Relaxed structures from a DFT study of the aqueous cleavage of the Si-N bond of Si(OH)3-NH2 (a cluster model of silicon nitride) by OH⁻; no further explicit waters

They can include metastable forms and fragments. Learned potentials proposed many of the starting structures.

The reactants' complex (6 H, 1 N, 4 O and 1 Si atoms, charge -1, singlet), relaxed in B3LYP-D4 in a continuum of water:
12
pbc="F F F"
O 0.264 -0.98 2.019
Si -0.352 -0.183 0.675
O -0.551 -1.111 -0.591
O -1.777 0.449 1.301
N 0.68 1.161 0.358
O 0.864 -0.687 -2.742
H -0.213 -1.78 2.284
H 0.312 -0.829 -1.901
H -2.341 0.901 0.656
H 0.876 1.821 1.109
H 1.526 1.001 -0.187
H 0.712 0.238 -2.982

The products' complex (6 H, 1 N, 4 O and 1 Si atoms, charge -1, singlet), relaxed in B3LYP-D4 in a continuum of water:
12
pbc="F F F"
O 1.581 -1.175 0.164
Si 1.445 0.453 -0.248
O 0.993 1.132 1.219
O 2.739 1.044 -0.918
N -2.218 -0.343 -0.051
O 0.088 0.634 -1.177
H 2.061 -1.716 -0.479
H -2.021 -1.172 0.515
H 1.679 1.14 1.901
H -2.647 0.342 0.577
H -2.938 -0.614 -0.724
H -0.762 0.274 -0.778

An intermediate (6 H, 1 N, 4 O and 1 Si atoms, charge -1, singlet), relaxed in B3LYP-D4 in a continuum of water:
12
pbc="F F F"
O -1.932 0.548 0.798
Si -0.383 -0.104 0.212
O -0.517 -1.627 0.67
O 0.523 1.04 1.099
N 1.519 -0.518 -0.609
O -0.698 0.391 -1.392
H -2.409 -0.149 1.269
H 1.447 -1.27 -1.297
H -0.064 1.555 1.671
H 1.967 0.277 -1.072
H 2.157 -0.844 0.12
H -1.611 0.702 -1.469
